Relaxed structures from a DFT study of F at the Σ3 (111)[1-10] symmetric tilt grain boundary (coherent twin) in fcc Rh

They can include metastable forms and reference structures, such as a clean host or a free molecule. Learned potentials proposed many of the starting structures, and made any amorphous part.

A bicrystal and its third vector (FRh143), relaxed in r2SCAN:
144
Lattice="8.0623 4.6548 0 -8.0623 4.6548 0 0 -0.0001 26.3105" pbc="T T T"
Rh -0.676 1.161 0
Rh 2.01 1.16 0
Rh -4.708 3.488 0
Rh -2.019 3.488 0
Rh 0.667 3.489 -0.002
Rh 3.355 3.49 0
Rh 6.043 3.49 0
Rh -3.363 5.816 0.003
Rh -0.675 5.815 0
Rh 2.011 5.816 0
Rh 4.699 5.815 -0.002
Rh 0.669 8.144 -0.002
Rh 0.667 0.385 2.2
Rh -3.363 2.712 2.2
Rh -0.676 2.712 2.2
Rh 2.011 2.713 2.2
Rh 4.699 2.713 2.197
Rh -4.707 5.04 2.197
Rh -2.02 5.04 2.197
Rh 0.669 5.04 2.2
Rh 3.355 5.041 2.2
Rh 6.043 5.041 2.2
Rh -0.675 7.368 2.2
Rh 2.011 7.367 2.2
Rh -2.02 1.937 4.388
Rh 0.668 1.937 4.388
Rh 3.355 1.937 4.384
Rh -6.049 4.265 4.382
Rh -3.363 4.264 4.384
Rh -0.677 4.265 4.382
Rh 2.012 4.264 4.388
Rh 4.699 4.262 4.382
Rh -2.019 6.592 4.384
Rh 0.668 6.592 4.388
Rh 3.356 6.592 4.388
Rh -0.676 8.918 4.388
Rh -0.676 1.161 6.58
Rh 2.009 1.16 6.58
Rh -4.709 3.487 6.58
Rh -2.017 3.487 6.58
Rh 0.671 3.487 6.59
Rh 3.356 3.491 6.58
Rh 6.043 3.491 6.58
Rh -3.363 5.816 6.575
Rh -0.673 5.814 6.58
Rh 2.012 5.816 6.58
Rh 4.699 5.819 6.59
Rh 0.665 8.141 6.59
Rh 0.669 0.386 8.776
Rh -3.363 2.722 8.795
Rh -0.676 2.713 8.776
Rh 2.02 2.708 8.795
Rh 4.7 2.712 8.765
Rh -4.706 5.04 8.765
Rh -2.019 5.04 8.765
Rh 0.668 5.041 8.776
Rh 3.356 5.039 8.776
Rh 6.043 5.039 8.776
Rh -0.683 7.363 8.795
Rh 2.013 7.368 8.777
Rh 3.32 1.958 10.938
Rh -3.363 4.223 10.938
Rh -1.983 6.613 10.938
Rh -2.016 1.929 10.965
Rh 0.66 1.939 10.965
Rh 4.7 4.249 10.976
Rh -6.037 4.272 10.976
Rh -0.689 4.272 10.976
Rh 2.006 4.271 10.965
Rh 7.393 4.271 10.965
Rh 0.677 6.594 10.965
Rh 3.353 6.583 10.965
F -3.363 5.814 12.622
Rh -0.675 1.161 13.158
Rh 2.002 1.162 13.169
Rh -4.711 3.48 13.17
Rh -2.014 3.48 13.17
Rh 0.665 3.491 13.159
Rh 3.351 3.497 13.169
Rh 6.048 3.497 13.169
Rh -0.665 5.816 13.169
Rh 2.012 5.816 13.158
Rh 4.7 5.812 13.159
Rh 0.672 8.145 13.159
Rh 4.7 4.243 15.343
Rh -6.032 4.275 15.343
Rh -3.363 4.28 15.327
Rh -0.693 4.275 15.343
Rh -4.693 6.584 15.327
Rh -2.032 6.584 15.327
Rh -2.024 1.936 15.353
Rh 0.67 1.942 15.353
Rh 2.009 4.26 15.353
Rh 0.667 6.597 15.353
Rh 3.361 6.591 15.353
Rh -0.672 8.915 15.353
Rh 0.671 0.389 17.534
Rh -3.363 2.711 17.537
Rh -0.68 2.713 17.534
Rh 2.011 2.714 17.537
Rh -4.704 5.042 17.531
Rh -2.022 5.042 17.531
Rh 0.666 5.044 17.534
Rh 3.354 5.036 17.534
Rh 6.045 5.036 17.534
Rh -3.363 7.365 17.531
Rh -0.674 7.368 17.537
Rh 2.017 7.368 17.534
Rh -0.676 1.161 19.732
Rh -4.708 3.491 19.733
Rh -2.018 3.491 19.733
Rh 0.673 3.486 19.72
Rh 3.358 3.488 19.733
Rh 6.041 3.488 19.733
Rh -6.049 5.814 19.733
Rh -3.363 5.816 19.726
Rh -0.677 5.814 19.733
Rh 2.012 5.816 19.732
Rh 4.699 5.821 19.72
Rh 0.664 8.141 19.72
Rh -2.02 1.937 21.924
Rh 0.669 1.937 21.924
Rh 3.356 1.937 21.927
Rh -6.053 4.263 21.925
Rh -3.363 4.265 21.927
Rh -0.674 4.263 21.925
Rh 2.012 4.263 21.924
Rh 4.699 4.267 21.925
Rh -2.02 6.591 21.927
Rh 0.667 6.592 21.924
Rh 3.356 6.592 21.924
Rh -0.676 8.918 21.924
Rh 0.667 0.385 24.11
Rh -3.363 2.713 24.112
Rh -0.675 2.712 24.11
Rh 2.012 2.712 24.112
Rh -4.707 5.04 24.114
Rh -2.02 5.04 24.114
Rh 0.668 5.039 24.11
Rh 3.355 5.04 24.11
Rh 6.043 5.04 24.11
Rh -3.363 7.367 24.114
Rh -0.677 7.367 24.112
Rh 2.011 7.367 24.11

A bicrystal and its third vector (Rh144), relaxed in r2SCAN:
144
Lattice="8.0623 4.6548 0 -8.0623 4.6548 0 0 0 26.3254" pbc="T T T"
Rh -0.672 1.164 0
Rh 2.016 1.164 0
Rh -4.703 3.491 0
Rh -2.016 3.491 0
Rh 0.672 3.491 0
Rh 3.359 3.491 0
Rh 6.047 3.491 0
Rh -3.359 5.818 0
Rh -0.672 5.818 0
Rh 2.016 5.818 0
Rh 4.703 5.818 0
Rh 0.672 8.146 0
Rh 0.672 0.388 2.199
Rh -3.359 2.715 2.199
Rh -0.672 2.715 2.199
Rh 2.016 2.715 2.199
Rh 4.703 2.715 2.199
Rh -4.703 5.043 2.199
Rh -2.016 5.043 2.199
Rh 0.672 5.043 2.199
Rh 3.359 5.043 2.199
Rh 6.047 5.043 2.199
Rh -0.672 7.37 2.199
Rh 2.016 7.37 2.199
Rh -2.016 1.939 4.385
Rh 0.672 1.939 4.385
Rh 3.359 1.939 4.385
Rh -6.047 4.267 4.385
Rh -3.359 4.267 4.385
Rh -0.672 4.267 4.385
Rh 2.016 4.267 4.385
Rh 4.703 4.267 4.385
Rh 7.39 4.267 4.385
Rh -2.016 6.594 4.385
Rh 0.672 6.594 4.385
Rh 3.359 6.594 4.385
Rh -0.672 1.164 6.581
Rh 2.016 1.164 6.581
Rh -4.703 3.491 6.581
Rh -2.016 3.491 6.581
Rh 0.672 3.491 6.581
Rh 3.359 3.491 6.581
Rh 6.047 3.491 6.581
Rh -3.359 5.818 6.581
Rh -0.672 5.818 6.581
Rh 2.016 5.818 6.581
Rh 4.703 5.818 6.581
Rh 0.672 8.146 6.581
Rh 0.672 0.388 8.777
Rh -3.359 2.715 8.777
Rh -0.672 2.715 8.777
Rh 2.016 2.715 8.777
Rh 4.703 2.715 8.777
Rh -4.703 5.043 8.777
Rh -2.016 5.043 8.777
Rh 0.672 5.043 8.777
Rh 3.359 5.043 8.777
Rh 6.047 5.043 8.777
Rh -0.672 7.37 8.777
Rh 2.016 7.37 8.777
Rh -2.016 1.939 10.964
Rh 0.672 1.939 10.964
Rh 3.359 1.939 10.964
Rh -6.047 4.267 10.964
Rh -3.359 4.267 10.964
Rh -0.672 4.267 10.964
Rh 2.016 4.267 10.964
Rh 4.703 4.267 10.964
Rh 7.39 4.267 10.964
Rh -2.016 6.594 10.964
Rh 0.672 6.594 10.964
Rh 3.359 6.594 10.964
Rh -0.672 1.164 13.163
Rh 2.016 1.164 13.163
Rh -4.703 3.491 13.163
Rh -2.016 3.491 13.163
Rh 0.672 3.491 13.163
Rh 3.359 3.491 13.163
Rh 6.047 3.491 13.163
Rh -3.359 5.818 13.163
Rh -0.672 5.818 13.163
Rh 2.016 5.818 13.163
Rh 4.703 5.818 13.163
Rh 0.672 8.146 13.163
Rh -2.016 1.939 15.362
Rh 0.672 1.939 15.362
Rh 3.359 1.939 15.362
Rh -6.047 4.267 15.362
Rh -3.359 4.267 15.362
Rh -0.672 4.267 15.362
Rh 2.016 4.267 15.362
Rh 4.703 4.267 15.362
Rh 7.39 4.267 15.362
Rh -2.016 6.594 15.362
Rh 0.672 6.594 15.362
Rh 3.359 6.594 15.362
Rh 0.672 0.388 17.548
Rh -3.359 2.715 17.548
Rh -0.672 2.715 17.548
Rh 2.016 2.715 17.548
Rh 4.703 2.715 17.548
Rh -4.703 5.043 17.548
Rh -2.016 5.043 17.548
Rh 0.672 5.043 17.548
Rh 3.359 5.043 17.548
Rh 6.047 5.043 17.548
Rh -0.672 7.37 17.548
Rh 2.016 7.37 17.548
Rh -0.672 1.164 19.744
Rh 2.016 1.164 19.744
Rh -4.703 3.491 19.744
Rh -2.016 3.491 19.744
Rh 0.672 3.491 19.744
Rh 3.359 3.491 19.744
Rh 6.047 3.491 19.744
Rh -3.359 5.818 19.744
Rh -0.672 5.818 19.744
Rh 2.016 5.818 19.744
Rh 4.703 5.818 19.744
Rh 0.672 8.146 19.744
Rh -2.016 1.939 21.94
Rh 0.672 1.939 21.94
Rh 3.359 1.939 21.94
Rh -6.047 4.267 21.94
Rh -3.359 4.267 21.94
Rh -0.672 4.267 21.94
Rh 2.016 4.267 21.94
Rh 4.703 4.267 21.94
Rh 7.39 4.267 21.94
Rh -2.016 6.594 21.94
Rh 0.672 6.594 21.94
Rh 3.359 6.594 21.94
Rh 0.672 0.388 24.126
Rh -3.359 2.715 24.126
Rh -0.672 2.715 24.126
Rh 2.016 2.715 24.126
Rh 4.703 2.715 24.126
Rh -4.703 5.043 24.126
Rh -2.016 5.043 24.126
Rh 0.672 5.043 24.126
Rh 3.359 5.043 24.126
Rh 6.047 5.043 24.126
Rh -0.672 7.37 24.126
Rh 2.016 7.37 24.126

A bicrystal and its third vector (FRh59), relaxed in r2SCAN:
60
Lattice="4.0312 2.3274 -0.0009 -5.3749 4.6548 0.0004 -0.0042 -0.0024 26.2937" pbc="T T T"
Rh -0.669 1.165 0
Rh -2.013 3.493 -0.002
Rh 0.674 3.493 -0.003
Rh -0.67 5.821 -0.001
Rh 0.676 0.39 2.198
Rh -0.67 2.719 2.199
Rh 2.018 2.718 2.196
Rh -2.012 5.044 2.196
Rh 0.675 5.043 2.199
Rh -2.014 1.941 4.391
Rh 0.675 1.939 4.38
Rh 3.361 1.941 4.382
Rh -3.359 4.27 4.38
Rh -0.67 4.268 4.391
Rh -0.67 1.167 6.576
Rh 2.014 1.163 6.585
Rh -2.009 3.489 6.586
Rh 0.673 3.498 6.586
Rh -0.668 5.819 6.575
Rh 0.671 0.388 8.772
Rh -0.659 2.713 8.793
Rh 2.02 2.716 8.763
Rh -2.013 5.046 8.763
Rh 0.676 5.055 8.793
Rh 0.644 1.966 10.936
Rh 3.404 1.966 10.943
Rh -3.35 4.23 10.936
Rh -2.021 1.918 10.976
Rh -0.694 4.273 10.976
F 1.919 1.108 12.651
Rh -0.691 1.136 13.17
Rh -2.001 3.483 13.162
Rh 0.672 3.508 13.161
Rh -0.706 5.816 13.169
Rh -2.024 1.918 15.335
Rh 0.676 1.932 15.317
Rh 3.357 1.938 15.321
Rh -3.364 4.275 15.317
Rh -0.695 4.271 15.335
Rh 0.669 0.386 17.512
Rh -0.683 2.71 17.518
Rh 2.01 2.709 17.515
Rh -2.024 5.042 17.515
Rh 0.661 5.036 17.518
Rh -0.679 1.158 19.718
Rh 2.003 1.156 19.698
Rh -2.017 3.484 19.707
Rh 0.665 3.494 19.706
Rh -0.681 5.816 19.718
Rh -2.023 1.936 21.906
Rh 0.667 1.935 21.906
Rh 3.352 1.936 21.905
Rh -3.366 4.265 21.906
Rh -0.678 4.263 21.905
Rh 0.667 0.385 24.096
Rh -0.678 2.713 24.091
Rh 2.009 2.712 24.09
Rh -2.022 5.039 24.09
Rh 0.666 5.039 24.09
Rh 2.012 1.162 26.29

A bicrystal and its third vector (FRh35), relaxed in r2SCAN:
36
Lattice="4.0312 2.3274 0.0002 -4.0312 2.3274 -0.0001 0.0008 0.0004 26.2667" pbc="T T T"
Rh 0.669 0.387 2.195
Rh -0.674 2.716 2.195
Rh 2.012 2.716 2.195
Rh -2.017 1.94 4.382
Rh 0.669 1.939 4.382
Rh 3.356 1.94 4.382
Rh -0.675 1.164 6.572
Rh 2.013 1.164 6.573
Rh 0.669 3.492 6.599
Rh 0.669 0.394 8.773
Rh -0.679 2.713 8.773
Rh 2.017 2.713 8.773
Rh 0.669 1.89 10.942
Rh -1.975 1.965 10.942
Rh 3.313 1.965 10.942
F 0.673 3.493 12.701
Rh -0.673 1.165 13.162
Rh 2.014 1.165 13.162
Rh -2.02 1.939 15.295
Rh 0.671 1.944 15.296
Rh -0.67 4.266 15.296
Rh 0.671 0.393 17.489
Rh -0.677 2.714 17.489
Rh 2.018 2.714 17.489
Rh -0.673 1.165 19.692
Rh 2.014 1.165 19.692
Rh 0.671 3.492 19.651
Rh -2.019 1.939 21.875
Rh 0.671 1.944 21.875
Rh -0.67 4.266 21.875
Rh 0.671 0.388 24.062
Rh -0.672 2.717 24.063
Rh 2.013 2.717 24.062
Rh -0.674 1.164 26.263
Rh 2.013 1.165 26.263
Rh 0.67 3.492 26.26

A bicrystal and its third vector (Rh36), relaxed in r2SCAN:
{"group": "P6_3/mmc", "cell": {"a": 2.687, "c": 26.326}, "sites": [["Rh", "2a", 0, 0, 0], ["Rh", "2b", 0, 0, 0.25], ["Rh", "4f", "1/3", "2/3", 0.1665], ["Rh", "4f", "1/3", "2/3", 0.5834]]}
